Relaxed structures from a DFT study of a single Ir adatom at an A step (with a square microfacet) of Ir(111)

They can include metastable forms and reference structures, such as a clean host or a free molecule. Learned potentials proposed many of the starting structures, and made any amorphous part.

A clean slab (Ir80), relaxed in r2SCAN+rVV10 with the first 40 atoms held:
80
Lattice="10.8442 0 0 0 11.1779 0 0 0 24.3" pbc="T T F"
Ir 0 1.315 2
Ir 2.711 1.315 2
Ir 5.422 1.315 2
Ir 8.133 1.315 2
Ir 1.355 10.192 2.465
Ir 4.067 10.192 2.465
Ir 6.778 10.192 2.465
Ir 9.489 10.192 2.465
Ir 0 7.89 2.93
Ir 2.711 7.89 2.93
Ir 5.422 7.89 2.93
Ir 8.133 7.89 2.93
Ir 1.355 5.589 3.395
Ir 4.067 5.589 3.395
Ir 6.778 5.589 3.395
Ir 9.489 5.589 3.395
Ir 0 3.288 3.86
Ir 2.711 3.288 3.86
Ir 5.422 3.288 3.86
Ir 8.133 3.288 3.86
Ir 1.355 0.986 4.325
Ir 4.067 0.986 4.325
Ir 6.778 0.986 4.325
Ir 9.489 0.986 4.325
Ir 0 9.863 4.79
Ir 2.711 9.863 4.79
Ir 5.422 9.863 4.79
Ir 8.133 9.863 4.79
Ir 1.355 7.562 5.255
Ir 4.067 7.562 5.255
Ir 6.778 7.562 5.255
Ir 9.489 7.562 5.255
Ir 0 5.26 5.719
Ir 2.711 5.26 5.719
Ir 5.422 5.26 5.719
Ir 8.133 5.26 5.719
Ir 1.355 2.959 6.184
Ir 4.067 2.959 6.184
Ir 6.778 2.959 6.184
Ir 9.489 2.959 6.184
Ir 0 0.667 6.638
Ir 2.711 0.667 6.638
Ir 5.422 0.667 6.638
Ir 8.133 0.667 6.638
Ir 1.355 9.552 7.072
Ir 4.067 9.552 7.072
Ir 6.778 9.552 7.072
Ir 9.489 9.552 7.072
Ir 0 7.266 7.558
Ir 2.711 7.266 7.558
Ir 5.422 7.266 7.558
Ir 8.133 7.266 7.558
Ir 1.355 4.965 7.987
Ir 4.067 4.965 7.987
Ir 6.778 4.965 7.987
Ir 9.489 4.965 7.987
Ir 0 2.616 8.463
Ir 2.711 2.616 8.463
Ir 5.422 2.616 8.463
Ir 8.133 2.616 8.463
Ir 1.355 0.316 9.038
Ir 4.067 0.316 9.038
Ir 6.778 0.316 9.038
Ir 9.489 0.316 9.038
Ir 0 9.232 9.361
Ir 2.711 9.232 9.361
Ir 5.422 9.232 9.361
Ir 8.133 9.232 9.361
Ir 1.355 6.914 9.83
Ir 4.067 6.914 9.83
Ir 6.778 6.914 9.83
Ir 9.489 6.914 9.83
Ir 0 4.635 10.276
Ir 2.711 4.635 10.276
Ir 5.422 4.635 10.276
Ir 8.133 4.635 10.276
Ir 1.355 2.427 10.683
Ir 4.067 2.427 10.683
Ir 6.778 2.427 10.683
Ir 9.489 2.427 10.683

A clean slab (Ir80), relaxed in PBEsol with the first 40 atoms held:
80
Lattice="10.834 0 0 0 11.1674 0 0 0 24.2772" pbc="T T F"
Ir 0 1.314 1.998
Ir 2.708 1.314 1.998
Ir 5.417 1.314 1.998
Ir 8.125 1.314 1.998
Ir 1.354 10.182 2.463
Ir 4.063 10.182 2.463
Ir 6.771 10.182 2.463
Ir 9.48 10.182 2.463
Ir 0 7.883 2.927
Ir 2.708 7.883 2.927
Ir 5.417 7.883 2.927
Ir 8.125 7.883 2.927
Ir 1.354 5.584 3.392
Ir 4.063 5.584 3.392
Ir 6.771 5.584 3.392
Ir 9.48 5.584 3.392
Ir 0 3.284 3.856
Ir 2.708 3.284 3.856
Ir 5.417 3.284 3.856
Ir 8.125 3.284 3.856
Ir 1.354 0.985 4.321
Ir 4.063 0.985 4.321
Ir 6.771 0.985 4.321
Ir 9.48 0.985 4.321
Ir 0 9.854 4.785
Ir 2.708 9.854 4.785
Ir 5.417 9.854 4.785
Ir 8.125 9.854 4.785
Ir 1.354 7.554 5.25
Ir 4.063 7.554 5.25
Ir 6.771 7.554 5.25
Ir 9.48 7.554 5.25
Ir 0 5.255 5.714
Ir 2.708 5.255 5.714
Ir 5.417 5.255 5.714
Ir 8.125 5.255 5.714
Ir 1.354 2.956 6.179
Ir 4.063 2.956 6.179
Ir 6.771 2.956 6.179
Ir 9.48 2.956 6.179
Ir 0 0.665 6.633
Ir 2.708 0.665 6.633
Ir 5.417 0.665 6.633
Ir 8.125 0.665 6.633
Ir 1.354 9.542 7.069
Ir 4.063 9.542 7.069
Ir 6.771 9.542 7.069
Ir 9.48 9.542 7.069
Ir 0 7.255 7.548
Ir 2.708 7.255 7.548
Ir 5.417 7.255 7.548
Ir 8.125 7.255 7.548
Ir 1.354 4.957 7.981
Ir 4.063 4.957 7.981
Ir 6.771 4.957 7.981
Ir 9.48 4.957 7.981
Ir 0 2.614 8.455
Ir 2.708 2.614 8.455
Ir 5.417 2.614 8.455
Ir 8.125 2.614 8.455
Ir 1.354 0.318 9.021
Ir 4.063 0.318 9.021
Ir 6.771 0.318 9.021
Ir 9.48 0.318 9.021
Ir 0 9.219 9.352
Ir 2.708 9.219 9.352
Ir 5.417 9.219 9.352
Ir 8.125 9.219 9.352
Ir 1.354 6.909 9.818
Ir 4.063 6.909 9.818
Ir 6.771 6.909 9.818
Ir 9.48 6.909 9.818
Ir 0 4.631 10.264
Ir 2.708 4.631 10.264
Ir 5.417 4.631 10.264
Ir 8.125 4.631 10.264
Ir 1.354 2.426 10.672
Ir 4.063 2.426 10.672
Ir 6.771 2.426 10.672
Ir 9.48 2.426 10.672

A clean slab (Ir80), relaxed in RPBE with the first 40 atoms held:
80
Lattice="10.9924 0 0 0 11.3307 0 0 0 24.6322" pbc="T T F"
Ir 0 1.333 2.027
Ir 2.748 1.333 2.027
Ir 5.496 1.333 2.027
Ir 8.244 1.333 2.027
Ir 1.374 10.331 2.499
Ir 4.122 10.331 2.499
Ir 6.87 10.331 2.499
Ir 9.618 10.331 2.499
Ir 0 7.998 2.97
Ir 2.748 7.998 2.97
Ir 5.496 7.998 2.97
Ir 8.244 7.998 2.97
Ir 1.374 5.665 3.441
Ir 4.122 5.665 3.441
Ir 6.87 5.665 3.441
Ir 9.618 5.665 3.441
Ir 0 3.333 3.913
Ir 2.748 3.333 3.913
Ir 5.496 3.333 3.913
Ir 8.244 3.333 3.913
Ir 1.374 1 4.384
Ir 4.122 1 4.384
Ir 6.87 1 4.384
Ir 9.618 1 4.384
Ir 0 9.998 4.855
Ir 2.748 9.998 4.855
Ir 5.496 9.998 4.855
Ir 8.244 9.998 4.855
Ir 1.374 7.665 5.326
Ir 4.122 7.665 5.326
Ir 6.87 7.665 5.326
Ir 9.618 7.665 5.326
Ir 0 5.332 5.798
Ir 2.748 5.332 5.798
Ir 5.496 5.332 5.798
Ir 8.244 5.332 5.798
Ir 1.374 2.999 6.269
Ir 4.122 2.999 6.269
Ir 6.87 2.999 6.269
Ir 9.618 2.999 6.269
Ir 0 0.676 6.726
Ir 2.748 0.676 6.726
Ir 5.496 0.676 6.726
Ir 8.244 0.676 6.726
Ir 1.374 9.682 7.165
Ir 4.122 9.682 7.165
Ir 6.87 9.682 7.165
Ir 9.618 9.682 7.165
Ir 0 7.363 7.656
Ir 2.748 7.363 7.656
Ir 5.496 7.363 7.656
Ir 8.244 7.363 7.656
Ir 1.374 5.031 8.092
Ir 4.122 5.031 8.092
Ir 6.87 5.031 8.092
Ir 9.618 5.031 8.092
Ir 0 2.647 8.578
Ir 2.748 2.647 8.578
Ir 5.496 2.647 8.578
Ir 8.244 2.647 8.578
Ir 1.374 0.319 9.154
Ir 4.122 0.319 9.154
Ir 6.87 0.319 9.154
Ir 9.618 0.319 9.154
Ir 0 9.357 9.485
Ir 2.748 9.357 9.485
Ir 5.496 9.357 9.485
Ir 8.244 9.357 9.485
Ir 1.374 7.009 9.96
Ir 4.122 7.009 9.96
Ir 6.87 7.009 9.96
Ir 9.618 7.009 9.96
Ir 0 4.702 10.412
Ir 2.748 4.702 10.412
Ir 5.496 4.702 10.412
Ir 8.244 4.702 10.412
Ir 1.374 2.468 10.829
Ir 4.122 2.468 10.829
Ir 6.87 2.468 10.829
Ir 9.618 2.468 10.829
